Relaxed point defects in Y2Si2O7 (P-1)

Each is one defect in a periodic cell, named by the atoms that it adds and removes. Nearby atoms may have rearranged, and its site needn't be the most stable one. Unless it was free, the lattice is the bulk crystal's, which may come from another functional.

One O vacancy (O55Si16Y16, charge +2), loosely relaxed in r2SCAN:
87
Lattice="-6.3989 -6.6304 -0.0028 -6.8168 6.6374 0.0143 0.2058 0.9297 -11.9933" pbc="T T T"
O -8.023 0.348 -11.981
O -11.534 1.465 -11.928
O -6.355 -1.334 -11.046
O -8.458 2.828 -10.888
O -1.874 2.776 -10.872
O -6.551 5.304 -10.892
Y -5.967 -3.611 -10.621
Y -10.778 -0.27 -10.613
Si -7.428 -0.166 -10.567
Si -0.816 -0.116 -10.553
O -3.969 -2.533 -10.543
Y -6.152 3.024 -10.514
O -4.176 4.092 -10.52
Y -4.272 -0.278 -10.449
Si -9.731 3.034 -9.921
Si -3.126 3.035 -9.892
O -6.455 0.861 -9.759
O -6.27 -5.715 -9.738
O -8.67 -0.669 -9.689
O -2.106 -0.577 -9.719
O -10.548 1.702 -9.459
O -4.05 1.754 -9.465
O -9.214 3.541 -8.364
O -5.901 -3.154 -8.3
O -9 -3.112 -8.337
O -11.15 -0.756 -8.252
O -4.537 -0.748 -8.195
O -6.12 3.467 -8.229
Y -12.359 1.279 -7.681
Y -2.222 -0.892 -7.563
Y -5.75 1.263 -7.644
Y -8.899 -0.876 -7.537
O -8.023 1.221 -7.471
Si -5.496 -1.857 -7.44
O -1.416 1.224 -7.421
Si -5.664 4.785 -7.425
Si -9.068 2.391 -7.182
Si -2.44 2.41 -7.114
O -6.713 -0.938 -6.854
O -6.88 5.702 -6.828
O -10.421 1.701 -6.628
O -3.818 1.735 -6.601
O -4.562 -2.358 -6.174
O -4.681 4.311 -6.175
O -8.242 -3.282 -5.888
O -8.466 3.319 -5.949
O -2.666 -0.678 -5.376
O -9.292 -0.656 -5.286
O -6.096 -4.714 -5.093
O -6.29 2.056 -5.002
Si -10.608 -1.495 -4.855
Si -4.014 -1.465 -4.937
Si -7.332 -3.761 -4.583
Si -7.658 2.806 -4.62
O -5.052 -0.344 -4.491
O -11.704 -0.409 -4.448
Y -10.748 1.595 -4.4
Y -4.102 1.693 -4.361
Y -7.304 -0.311 -4.285
Y -0.697 -0.133 -4.347
O -3.648 -2.667 -3.826
O -8.535 1.698 -3.809
O -1.872 1.779 -3.783
O -6.916 -2.475 -3.715
O -4.035 4.006 -3.659
O -7.703 4.172 -3.649
Si -2.434 -2.25 -2.797
O -2.42 -0.672 -2.662
O -9.002 -0.807 -2.497
O -6.574 0.044 -2.212
O -10.881 1.544 -2.206
O -4.302 1.547 -2.205
O -6.762 6.707 -2.204
Si -9.906 -2.11 -2.114
O -8.874 -3.192 -1.501
O -8.967 3.519 -1.495
Y -7.042 -2.069 -1.367
Si -5.551 0.99 -1.365
Si -12.193 1.101 -1.378
Y -2.181 1.189 -1.268
Y -8.774 1.218 -1.23
O -11.13 -1.861 -1.114
Y -6.894 4.59 -1.14
O -6.413 -4.299 -1.01
O -6.561 2.199 -0.848
O -4.966 0.179 -0.1
O -1.454 -0.57 -0.039

One O vacancy (O55Si16Y16, charge -2), loosely relaxed in r2SCAN:
87
Lattice="-6.3989 -6.6304 -0.0028 -6.8168 6.6374 0.0143 0.2058 0.9297 -11.9933" pbc="T T T"
O -1.304 0.46 -11.987
O -11.572 1.475 -11.895
O -4.861 1.573 -11.936
O -6.357 -1.291 -11.029
O -6.548 5.354 -10.996
O -8.218 -3.742 -10.805
O -8.422 2.868 -10.819
Y -4.184 -0.26 -10.725
Y -5.932 -3.569 -10.559
Y -10.837 -0.246 -10.639
Si -7.426 -0.102 -10.62
Si -0.798 -0.099 -10.56
Y -6.146 3.073 -10.625
O -3.946 -2.545 -10.506
O -4.167 4.143 -10.486
Si -9.698 3.054 -9.861
Si -3.118 3.077 -9.878
O -8.692 -0.606 -9.766
O -6.511 0.972 -9.826
O -6.239 -5.721 -9.716
O -2.075 -0.611 -9.74
O -10.518 1.706 -9.456
O -3.957 1.745 -9.479
O -4.649 -0.638 -8.547
O -9.055 -3.052 -8.296
O -6.104 3.489 -8.292
O -9.227 3.583 -8.28
O -5.765 -3.149 -8.212
O -11.179 -0.737 -8.206
Y -5.754 1.251 -7.762
Y -8.866 -0.784 -7.585
Y -2.486 -0.744 -7.563
Y -12.359 1.299 -7.586
O -7.998 1.272 -7.548
O -1.435 1.278 -7.514
Si -5.288 -1.746 -7.437
Si -5.731 4.794 -7.417
Si -9.004 2.432 -7.104
Si -2.471 2.423 -7.122
O -6.684 -0.905 -6.98
O -6.983 5.693 -6.865
O -3.8 1.616 -6.639
O -10.342 1.671 -6.61
O -4.816 4.279 -6.139
O -8.298 -3.348 -5.861
O -8.288 3.239 -5.87
O -9.235 -0.803 -5.383
O -2.745 -0.855 -5.3
O -6.172 -4.801 -5.184
Si -4.123 -1.954 -5.085
O -6.245 1.751 -4.984
Si -10.617 -1.498 -4.867
Si -7.39 -3.883 -4.589
O -5.146 -0.719 -4.553
O -11.63 -0.307 -4.526
Si -7.466 2.743 -4.519
Y -0.695 -0.396 -4.364
Y -4.063 1.129 -4.416
Y -10.78 1.917 -4.374
Y -7.319 -0.385 -4.298
O -1.888 1.609 -3.806
O -7.005 -2.614 -3.687
O -8.477 1.709 -3.737
O -3.995 4.032 -3.667
O -7.098 4.081 -3.69
O -3.802 -2.66 -3.421
O -8.964 -0.784 -2.529
O -2.392 -0.738 -2.463
O -4.265 1.512 -2.267
O -6.519 0.086 -2.218
O -10.865 1.514 -2.155
O -6.766 6.754 -2.228
Si -9.88 -2.089 -2.141
Si -3.261 -2.056 -2.009
O -8.836 -3.15 -1.488
Y -6.854 -2.061 -1.383
Si -12.188 1.097 -1.358
Si -5.558 1.119 -1.401
Y -8.739 1.267 -1.353
Y -7.043 4.616 -1.364
Y -2.122 1.255 -1.328
O -9.003 3.543 -1.337
O -11.137 -1.827 -1.162
O -6.412 -4.312 -0.982
O -4.514 -1.784 -1.015
O -6.617 2.33 -1.02
O -8.151 -0.509 -0.061

One O vacancy (O55Si16Y16, charge -1, atomic moments summing to 0.5 μB), loosely relaxed in r2SCAN:
87
Lattice="-6.3989 -6.6304 -0.0028 -6.8168 6.6374 0.0143 0.2058 0.9297 -11.9933" pbc="T T T"
O -4.931 1.399 -11.935
O -11.504 1.476 -11.898
O -6.356 -1.341 -10.992
O -6.591 5.287 -10.969
O -8.474 2.811 -10.867
O -1.859 2.803 -10.83
Y -5.956 -3.608 -10.558
Y -10.874 -0.295 -10.643
Y -4.274 -0.295 -10.553
Si -7.428 -0.146 -10.597
Si -0.835 -0.143 -10.579
Y -6.17 2.997 -10.583
O -3.973 -2.547 -10.493
O -4.194 4.073 -10.482
Si -9.73 3.021 -9.881
Si -3.133 3.016 -9.873
O -8.723 -0.623 -9.772
O -6.263 -5.763 -9.743
O -2.123 -0.6 -9.733
O -6.483 0.861 -9.726
O -10.573 1.699 -9.431
O -3.989 1.697 -9.445
O -9.01 -3.086 -8.322
O -6.097 3.465 -8.253
O -9.177 3.561 -8.35
O -5.834 -3.165 -8.201
O -11.145 -0.747 -8.227
O -4.557 -0.774 -8.129
Y -8.883 -0.841 -7.591
Y -5.772 1.222 -7.616
Y -12.358 1.284 -7.624
Y -2.29 -0.859 -7.527
O -8.084 1.249 -7.463
O -1.414 1.259 -7.474
Si -5.676 4.779 -7.42
Si -5.451 -1.899 -7.202
Si -2.441 2.421 -7.109
Si -9.027 2.486 -7.103
O -6.762 -0.884 -6.886
O -6.891 5.713 -6.851
O -3.825 1.754 -6.625
O -10.436 1.908 -6.553
O -4.727 4.302 -6.156
O -8.291 3.353 -5.915
O -8.248 -3.337 -5.848
O -9.273 -0.69 -5.352
O -2.666 -0.474 -5.308
Si -3.98 -1.58 -5.208
O -6.076 -4.749 -5.091
O -6.24 1.849 -5.083
Si -10.587 -1.517 -4.847
Si -7.309 -3.811 -4.557
O -5.043 -0.463 -4.611
Si -7.467 2.81 -4.574
O -11.638 -0.375 -4.451
Y -7.258 -0.322 -4.352
Y -4.001 1.452 -4.386
Y -0.693 -0.312 -4.285
Y -10.688 1.635 -4.337
O -3.707 -2.655 -3.9
O -8.449 1.719 -3.823
O -6.945 -2.499 -3.705
O -1.814 1.731 -3.712
O -3.959 3.975 -3.678
O -7.085 4.112 -3.708
O -2.406 -0.754 -2.587
O -9.097 -0.731 -2.532
Si -3.286 -2.107 -2.304
O -6.579 0.106 -2.253
O -4.286 1.509 -2.198
O -10.916 1.57 -2.175
O -6.766 6.722 -2.179
Si -9.899 -2.097 -2.116
O -9.043 3.482 -1.625
O -8.827 -3.133 -1.484
Y -6.828 -2.065 -1.394
O -4.591 -1.919 -1.389
Si -5.591 1.061 -1.375
Y -7.085 4.56 -1.366
Si -12.201 1.095 -1.337
Y -8.753 1.237 -1.325
Y -2.145 1.231 -1.305
O -4.783 4.739 -1.155
O -6.445 -4.347 -0.938
O -6.635 2.277 -0.948
O -1.521 -0.55 -0.035
O -8.1 -0.528 -0.044

One O vacancy (O55Si16Y16), loosely relaxed in r2SCAN:
87
Lattice="-6.3989 -6.6304 -0.0028 -6.8168 6.6374 0.0143 0.2058 0.9297 -11.9933" pbc="T T T"
O -4.93 1.443 -11.927
O -11.541 1.461 -11.902
O -6.352 -1.349 -11.005
O -6.56 5.297 -10.992
O -8.483 2.81 -10.857
O -1.856 2.79 -10.852
Y -10.832 -0.315 -10.657
Y -4.249 -0.308 -10.662
Y -5.96 -3.625 -10.579
Si -7.421 -0.157 -10.589
Si -0.809 -0.136 -10.621
Y -6.183 3.007 -10.595
O -3.991 -2.56 -10.469
O -4.191 4.049 -10.477
Si -9.74 3.012 -9.869
Si -3.129 2.983 -9.887
O -2.111 -0.625 -9.814
O -6.276 -5.764 -9.736
O -8.696 -0.648 -9.742
O -6.461 0.847 -9.73
O -3.954 1.648 -9.443
O -10.578 1.683 -9.427
O -8.995 -3.122 -8.338
O -6.07 3.44 -8.257
O -9.182 3.544 -8.333
O -11.087 -0.783 -8.204
O -5.774 -3.17 -8.057
O -4.482 -0.78 -8.112
Y -8.822 -0.907 -7.569
Y -2.208 -0.812 -7.645
Y -5.728 1.227 -7.645
Y -12.304 1.256 -7.633
O -8.048 1.208 -7.462
O -1.374 1.252 -7.452
Si -5.645 4.753 -7.424
Si -5.357 -1.857 -7.194
Si -9.008 2.435 -7.113
Si -2.42 2.406 -7.113
O -6.871 5.694 -6.893
O -6.67 -0.928 -6.773
O -3.781 1.703 -6.604
O -10.42 1.883 -6.547
O -4.735 4.26 -6.131
O -8.242 -3.294 -5.887
O -8.343 3.334 -5.915
O -2.68 -0.809 -5.463
O -9.291 -0.675 -5.353
O -6.076 -4.702 -5.11
Si -4.097 -1.54 -5.059
O -6.287 1.883 -5.087
Si -10.612 -1.487 -4.857
Si -7.331 -3.798 -4.583
Si -7.521 2.83 -4.575
O -11.685 -0.36 -4.492
O -5.027 -0.344 -4.495
Y -4.128 1.685 -4.365
Y -7.294 -0.283 -4.312
Y -0.747 -0.328 -4.323
Y -10.72 1.639 -4.329
O -3.816 -2.65 -3.821
O -8.48 1.74 -3.798
O -1.878 1.724 -3.808
O -6.952 -2.487 -3.73
O -3.991 4.017 -3.669
O -7.12 4.133 -3.722
O -2.443 -0.74 -2.622
O -9.088 -0.711 -2.54
Si -3.3 -2.083 -2.247
O -6.584 0.107 -2.225
O -10.919 1.565 -2.163
O -4.305 1.555 -2.189
O -6.784 6.739 -2.225
Si -9.893 -2.068 -2.11
O -9.047 3.505 -1.603
O -8.821 -3.126 -1.519
Y -6.835 -2.064 -1.389
Si -5.604 1.086 -1.367
Y -7.067 4.567 -1.384
O -4.568 -1.877 -1.274
Si -12.218 1.087 -1.348
Y -2.155 1.238 -1.323
Y -8.767 1.255 -1.301
O -11.165 -1.869 -1.144
O -6.655 2.296 -0.953
O -6.452 -4.344 -0.946
O -1.493 -0.538 -0.076
O -8.126 -0.544 -0.03

One O vacancy (O55Si16Y16, charge -4), loosely relaxed in r2SCAN:
87
Lattice="-6.3989 -6.6304 -0.0028 -6.8168 6.6374 0.0143 0.2058 0.9297 -11.9933" pbc="T T T"
O -1.283 0.469 -11.967
O -11.58 1.454 -11.857
O -4.864 1.561 -11.934
O -6.373 -1.327 -11.028
O -6.588 5.31 -10.988
O -8.244 -3.742 -10.75
O -8.408 2.836 -10.78
Y -4.211 -0.27 -10.655
Y -5.969 -3.599 -10.612
Y -10.896 -0.252 -10.614
Si -7.415 -0.112 -10.644
Y -6.139 3.034 -10.616
O -3.956 -2.586 -10.497
Si -0.821 -0.123 -10.539
O -4.186 4.152 -10.484
O -8.731 -0.56 -9.838
O -6.495 0.934 -9.816
Si -9.692 3.042 -9.833
Si -3.134 3.119 -9.815
O -6.208 -5.773 -9.718
O -2.109 -0.582 -9.715
O -4.01 1.791 -9.462
O -10.466 1.673 -9.39
O -4.689 -0.687 -8.457
O -5.935 -3.148 -8.435
O -6.097 3.518 -8.298
O -9.237 3.645 -8.286
O -9.121 -2.955 -8.244
O -11.217 -0.705 -8.227
Y -5.784 1.269 -7.723
Y -5.636 -5.285 -7.581
Y -9.023 -0.443 -7.635
O -1.471 1.393 -7.646
Si -5.576 -1.813 -7.533
O -7.996 1.481 -7.519
Y -2.491 -0.747 -7.44
Si -5.739 4.82 -7.419
O -6.876 -0.816 -7.215
Si -2.508 2.475 -7.11
Si -9.045 2.608 -7.01
O -6.969 5.753 -6.902
O -3.881 1.723 -6.681
O -10.305 1.633 -6.6
O -4.852 4.326 -6.122
O -8.329 -3.458 -5.756
O -8.194 3.338 -5.806
Si -4.469 -2.216 -5.676
O -9.163 -0.871 -5.438
O -2.384 -0.133 -5.398
O -6.217 -4.934 -5.083
O -6.22 1.701 -5.002
Si -10.554 -1.499 -4.863
O -5.049 -0.76 -4.853
Si -7.368 -3.917 -4.505
O -11.528 -0.295 -4.48
Y -3.918 1.048 -4.465
Si -7.398 2.718 -4.495
Y -7.216 -0.444 -4.392
Y -10.811 1.983 -4.335
Y -7.443 6.241 -4.295
O -8.453 1.694 -3.757
O -6.979 -2.595 -3.673
O -3.943 4.024 -3.66
O -7.014 4.02 -3.62
O -1.814 1.689 -3.55
O -4.035 -2.876 -3.175
O -8.909 -0.807 -2.544
O -2.419 -0.843 -2.471
O -6.425 0.045 -2.29
O -4.223 1.487 -2.265
O -6.761 6.688 -2.163
Si -9.836 -2.093 -2.129
O -10.81 1.339 -2.129
Si -3.31 -2.147 -1.968
O -8.801 -3.134 -1.426
Y -6.771 -2.087 -1.422
Si -5.52 1.089 -1.419
Y -8.697 1.228 -1.409
Y -7.063 4.571 -1.352
Si -12.158 1.034 -1.344
Y -2.124 1.232 -1.34
O -8.996 3.494 -1.281
O -11.11 -1.83 -1.157
O -6.358 -4.34 -1.008
O -6.592 2.29 -1.041
O -4.474 -1.77 -0.885
O -8.03 -0.484 -0.105

One O vacancy (O55Si16Y16, charge -3, atomic moments summing to 0.5 μB), loosely relaxed in r2SCAN:
87
Lattice="-6.3989 -6.6304 -0.0028 -6.8168 6.6374 0.0143 0.2058 0.9297 -11.9933" pbc="T T T"
O -11.565 1.455 -11.858
O -4.818 1.61 -11.927
O -6.37 -1.359 -11.018
O -6.59 5.29 -11.004
O -8.246 -3.768 -10.794
O -8.431 2.817 -10.764
Si -7.403 -0.132 -10.654
Y -5.959 -3.617 -10.602
Y -10.895 -0.272 -10.639
Y -4.227 -0.26 -10.618
Si -0.819 -0.137 -10.568
Y -6.145 3.024 -10.612
O -3.967 -2.574 -10.475
O -4.189 4.132 -10.478
O -8.727 -0.56 -9.852
Si -3.131 3.083 -9.85
O -6.45 0.887 -9.815
Si -9.719 3.033 -9.824
O -6.224 -5.784 -9.733
O -2.102 -0.599 -9.734
O -10.533 1.683 -9.399
O -3.985 1.758 -9.445
O -5.906 -3.19 -8.367
O -4.612 -0.721 -8.353
O -9.082 -2.986 -8.287
O -6.103 3.487 -8.278
O -9.259 3.613 -8.263
O -11.2 -0.734 -8.244
Y -5.77 1.239 -7.712
Y -8.985 -0.63 -7.648
Y -12.397 1.296 -7.6
O -8.022 1.356 -7.561
O -1.458 1.351 -7.624
Si -5.541 -1.844 -7.498
Y -2.405 -0.753 -7.472
Si -5.717 4.796 -7.421
O -6.848 -0.87 -7.187
Si -9.022 2.502 -7.062
Si -2.496 2.457 -7.135
O -6.947 5.73 -6.892
O -3.872 1.74 -6.672
O -10.352 1.708 -6.572
O -4.807 4.337 -6.128
O -8.233 3.296 -5.866
O -8.33 -3.418 -5.807
Si -4.431 -2.105 -5.517
O -9.177 -0.814 -5.414
O -2.447 -0.211 -5.409
O -6.174 -4.8 -5.149
O -6.236 1.739 -5.01
Si -10.566 -1.463 -4.857
O -5.091 -0.697 -4.823
Si -7.38 -3.868 -4.541
O -11.549 -0.25 -4.516
Y -3.915 1.093 -4.459
Si -7.425 2.755 -4.525
Y -7.272 -0.362 -4.324
Y -0.635 -0.351 -4.337
Y -10.784 1.994 -4.287
O -7.012 -2.538 -3.725
O -8.462 1.738 -3.743
O -7.044 4.074 -3.679
O -3.957 4.071 -3.651
O -1.792 1.689 -3.608
O -4.236 -2.848 -3.066
O -8.914 -0.767 -2.531
O -2.485 -0.825 -2.498
O -6.395 0.044 -2.272
O -4.226 1.536 -2.276
O -6.761 6.68 -2.184
Si -9.824 -2.072 -2.122
O -10.814 1.329 -2.128
Si -3.356 -2.119 -1.945
O -8.773 -3.121 -1.455
Y -6.714 -2.103 -1.439
Si -5.506 1.11 -1.412
Y -8.711 1.238 -1.363
Y -7.069 4.567 -1.374
Si -12.165 1.021 -1.343
Y -2.139 1.237 -1.335
O -9.02 3.5 -1.332
O -11.092 -1.827 -1.137
O -6.366 -4.355 -1.007
O -6.609 2.29 -1.04
O -4.456 -1.729 -0.801
O -7.996 -0.482 -0.108
O -1.478 -0.484 -0.008

One O vacancy (O55Si16Y16, charge +1, atomic moments summing to 0.5 μB), loosely relaxed in r2SCAN:
87
Lattice="-6.3989 -6.6304 -0.0028 -6.8168 6.6374 0.0143 0.2058 0.9297 -11.9933" pbc="T T T"
O -11.542 1.464 -11.974
O -6.392 -1.383 -11.008
O -6.592 5.264 -11.034
O -8.478 2.781 -10.86
O -1.896 2.759 -10.892
Y -10.872 -0.311 -10.67
Y -4.259 -0.33 -10.658
Si -0.855 -0.176 -10.66
Y -5.97 -3.637 -10.645
Si -7.432 -0.17 -10.606
Y -6.166 2.989 -10.601
O -3.99 -2.581 -10.491
O -4.201 4.059 -10.47
Si -9.744 2.996 -9.888
Si -3.146 2.974 -9.898
O -6.279 -5.791 -9.829
O -8.722 -0.63 -9.771
O -2.112 -0.632 -9.766
O -6.445 0.832 -9.78
O -10.591 1.665 -9.461
O -3.995 1.655 -9.454
O -8.985 -3.152 -8.348
O -5.923 -3.21 -8.287
O -9.198 3.521 -8.338
O -11.109 -0.802 -8.198
O -4.5 -0.829 -8.194
O -6.058 3.417 -8.207
Y -12.319 1.226 -7.743
Y -5.728 1.191 -7.685
Y -8.833 -0.905 -7.612
Y -2.277 -0.865 -7.576
O -8.036 1.202 -7.492
O -1.365 1.192 -7.455
Si -5.45 -1.932 -7.404
Si -5.634 4.734 -7.385
Si -9.043 2.388 -7.143
Si -2.413 2.355 -7.143
O -6.666 -0.969 -6.84
O -6.862 5.656 -6.814
O -3.773 1.623 -6.654
O -10.456 1.782 -6.638
O -4.67 4.284 -6.085
O -8.311 -3.367 -5.862
O -8.507 3.262 -5.857
O -9.136 -0.695 -5.377
O -2.489 -0.846 -5.298
O -6.08 -4.678 -5.09
O -6.319 1.929 -5.144
Si -10.49 -1.392 -4.865
Si -7.359 -3.805 -4.56
Si -7.554 2.842 -4.57
O -11.517 -0.225 -4.536
O -4.868 -0.195 -4.507
Y -4.169 2.02 -4.477
Y -0.497 -0.233 -4.441
Y -10.678 1.837 -4.402
Y -7.18 -0.274 -4.333
Si -3.599 -1.083 -4.175
O -1.889 1.7 -3.782
O -7.138 4.17 -3.751
O -6.986 -2.476 -3.732
O -8.445 1.747 -3.725
O -3.906 -2.627 -3.62
O -3.98 4.134 -3.642
O -2.86 -0.751 -2.66
O -9.054 -0.687 -2.498
O -4.355 1.668 -2.307
O -6.795 6.658 -2.271
O -6.477 0.017 -2.239
O -10.97 1.615 -2.228
Si -9.884 -2.018 -2.075
Si -3.409 -2.234 -1.998
O -8.857 -3.115 -1.489
O -9.009 3.517 -1.494
Y -6.886 -2.086 -1.377
Si -12.257 1.071 -1.416
Si -5.567 1.089 -1.42
Y -6.987 4.521 -1.387
Y -8.797 1.233 -1.276
Y -2.281 1.287 -1.273
O -11.154 -1.853 -1.108
O -6.532 -4.395 -1.019
O -4.618 -2.022 -1.001
O -6.668 2.236 -0.969
O -1.575 -0.612 -0.131
O -8.103 -0.545 -0.053
O -4.966 0.564 -0.014

N in place of one O atom (NO55Si16Y16, charge +1), loosely relaxed in r2SCAN:
88
Lattice="-6.3989 -6.6304 -0.0028 -6.8168 6.6374 0.0143 0.2058 0.9297 -11.9933" pbc="T T T"
O -11.496 1.506 -11.909
O -6.402 -1.401 -10.971
O -6.602 5.271 -10.991
O -1.899 2.797 -10.906
O -8.504 2.769 -10.826
Y -10.866 -0.299 -10.654
Y -6.012 -3.653 -10.591
Y -4.262 -0.425 -10.551
Si -7.442 -0.179 -10.604
Si -0.834 -0.15 -10.599
O -4.231 4.083 -10.514
O -4.016 -2.633 -10.437
Y -6.268 3.088 -10.441
Si -3.171 3.006 -9.948
O -8.726 -0.629 -9.753
O -2.109 -0.641 -9.75
O -6.452 0.852 -9.813
Si -9.766 2.944 -9.842
O -6.258 -5.795 -9.748
O -4.076 1.689 -9.635
O -10.57 1.609 -9.384
O -9.035 -3.162 -8.382
O -9.221 3.491 -8.301
O -5.872 -3.231 -8.203
O -11.141 -0.842 -8.181
O -4.517 -0.833 -8.169
O -6.109 3.408 -8.157
Y -5.763 1.169 -7.673
Y -8.891 -0.891 -7.59
Y -2.24 -0.899 -7.557
Y -12.334 1.201 -7.647
O -8.019 1.197 -7.468
O -1.403 1.192 -7.494
Si -5.456 -1.925 -7.362
Si -5.669 4.723 -7.337
Si -2.44 2.355 -7.172
Si -9.051 2.36 -7.1
O -6.698 -0.983 -6.854
O -6.896 5.659 -6.802
O -3.818 1.65 -6.702
O -10.411 1.657 -6.586
O -4.546 -2.364 -6.039
O -4.738 4.266 -6.044
O -8.323 -3.368 -5.9
O -8.513 3.278 -5.842
O -9.205 -0.742 -5.363
O -2.59 -0.751 -5.349
O -6.126 -4.71 -5.13
O -6.34 1.922 -5.124
Si -10.574 -1.403 -4.824
Si -3.969 -1.407 -4.821
Si -7.369 -3.794 -4.597
O -11.594 -0.225 -4.499
O -4.986 -0.217 -4.527
Y -4.142 1.9 -4.476
Si -7.565 2.84 -4.547
Y -7.274 -0.266 -4.365
Y -10.764 1.879 -4.367
Y -0.659 -0.254 -4.302
O -6.965 -2.472 -3.77
O -1.893 1.754 -3.774
O -8.485 1.751 -3.723
O -7.14 4.15 -3.708
O -3.811 -2.506 -3.58
O -4.025 4.095 -3.627
O -9.078 -0.715 -2.488
O -2.381 -0.662 -2.546
O -6.568 0.031 -2.295
O -4.34 1.671 -2.307
O -10.899 1.623 -2.188
O -6.717 6.722 -2.207
Si -9.918 -2.046 -2.073
Si -3.206 -1.961 -2.065
O -8.873 -3.133 -1.49
Si -5.519 0.957 -1.515
O -9.022 3.548 -1.457
Y -6.932 -2.084 -1.401
Si -12.18 1.118 -1.359
Y -7.013 4.613 -1.36
Y -8.771 1.23 -1.278
Y -2.169 1.26 -1.321
O -11.179 -1.853 -1.093
O -6.436 -4.32 -0.984
N -4.533 -1.579 -0.97
O -6.475 2.009 -0.715
O -4.588 -0.101 -0.532
O -8.107 -0.573 -0.059
O -1.456 -0.527 -0.059

N in place of one O atom (NO55Si16Y16, charge +3), loosely relaxed in r2SCAN:
88
Lattice="-6.3989 -6.6304 -0.0028 -6.8168 6.6374 0.0143 0.2058 0.9297 -11.9933" pbc="T T T"
O -1.609 0.387 -11.956
O -11.468 1.61 -11.952
O -8.193 0.293 -11.83
O -4.857 1.525 -11.793
Y -3.832 -0.423 -11.171
O -6.544 5.4 -11.102
O -6.146 -1.16 -11.049
O -8.452 2.935 -10.96
O -8.105 -3.606 -10.926
Y -10.843 -0.201 -10.812
Y -5.88 -3.57 -10.658
Si -0.818 -0.109 -10.617
Y -6.19 3.124 -10.604
Si -7.343 -0.158 -10.537
O -4.14 4.149 -10.543
O -3.926 -2.522 -10.362
Si -9.061 -2.735 -10.015
O -6.237 -5.694 -9.856
Si -9.647 2.981 -9.894
O -8.431 -1.164 -9.692
O -1.99 -0.692 -9.697
O -6.721 1.027 -9.633
O -10.447 1.624 -9.523
O -4.462 0.03 -8.649
O -9.095 3.41 -8.355
O -2.706 3.405 -8.412
O -5.991 -3.293 -8.274
N -4.285 -1.19 -8.345
O -11.038 -0.778 -8.295
O -6.019 3.468 -8.256
Y -12.386 1.173 -7.711
Y -1.996 -1.072 -7.543
O -1.453 1.133 -7.487
Y -6.035 1.352 -7.469
Si -5.579 -2.044 -7.391
Y -8.9 -1.041 -7.365
Si -5.53 4.772 -7.445
O -8.207 1.071 -7.334
Si -2.49 2.306 -7.189
Si -9.148 2.332 -7.109
O -6.658 -0.932 -6.993
O -6.744 5.686 -6.853
O -3.906 1.705 -6.692
O -10.567 1.777 -6.629
O -4.563 -2.322 -6.155
O -4.559 4.365 -6.165
O -8.275 -3.323 -5.998
O -8.514 3.297 -5.917
O -2.64 -0.699 -5.429
O -9.225 -0.648 -5.227
O -6.149 -4.706 -5.106
O -6.354 1.955 -5.143
Si -3.993 -1.411 -4.899
Si -10.59 -1.416 -4.792
Si -7.388 -3.759 -4.625
Si -7.6 2.871 -4.581
O -11.662 -0.294 -4.454
O -5.045 -0.276 -4.504
Y -10.776 1.774 -4.392
Y -4.157 1.788 -4.383
Y -0.714 -0.223 -4.29
Y -7.311 -0.217 -4.155
O -3.773 -2.579 -3.751
O -7 -2.445 -3.78
O -1.941 1.793 -3.816
O -7.163 4.187 -3.773
O -8.497 1.783 -3.746
O -4.024 4.061 -3.629
O -2.404 -0.717 -2.617
O -9.002 -0.731 -2.463
Si -3.239 -2.059 -2.23
O -0.006 0.135 -2.164
O -4.304 1.518 -2.193
O -10.901 1.596 -2.241
Si -9.897 -2.042 -2.079
O -6.582 0.094 -2.054
O -8.869 -3.132 -1.48
O -9.041 3.533 -1.517
Si -5.378 -5.47 -1.421
Y -6.918 -2.063 -1.379
Y -2.146 1.283 -1.365
Y -7.048 4.554 -1.443
O -4.529 -1.831 -1.279
Si -5.556 1.104 -1.278
Y -8.79 1.269 -1.254
O -11.178 -1.784 -1.144
O -6.421 -4.261 -1.008
O -6.613 2.323 -0.924
